Relaxed structures: ZnSe/MgSe on Zn0.7Cd0.3Se(001)

Each layer is strained to the substrate's lattice, and an alloy is one quasirandom cell.

Bulk ZnSe, strained in its (001) plane (ZnSe), relaxed in r2SCAN+rVV10:
{"group": "I-4m2", "cell": {"a": 4.093, "c": 5.469}, "sites": [["Se", "2d", 0, 0.5, 0.75], ["Zn", "2a", 0, 0, 0]]}

Bulk MgSe, strained in its (001) plane (MgSe), relaxed in r2SCAN+rVV10:
{"group": "I-4m2", "cell": {"a": 4.093, "c": 6.114}, "sites": [["Mg", "2d", 0, 0.5, 0.75], ["Se", "2b", 0, 0, 0.5]]}

A superlattice of the two layers (6 Mg, 12 Se and 6 Zn atoms), relaxed in r2SCAN:
24
Lattice="4.0927 0 0 0 4.0927 0 0 0 34.7491" pbc="T T T"
Zn 0 0 0.626
Se 2.046 0 1.998
Zn 2.046 2.046 3.37
Se 0 2.046 4.743
Zn 0 0 6.115
Se 2.046 0 7.489
Zn 2.046 2.046 8.863
Se 0 2.046 10.232
Zn 0 0 11.602
Se 2.046 0 12.969
Zn 2.046 2.046 14.338
Se 0 2.046 15.714
Mg 0 0 17.235
Se 2.046 0 18.754
Mg 2.046 2.046 20.276
Se 0 2.046 21.798
Mg 0 0 23.321
Se 2.046 0 24.845
Mg 2.046 2.046 26.37
Se 0 2.046 27.895
Mg 0 0 29.42
Se 2.046 0 30.946
Mg 2.046 2.046 32.472
Se 0 2.046 33.996
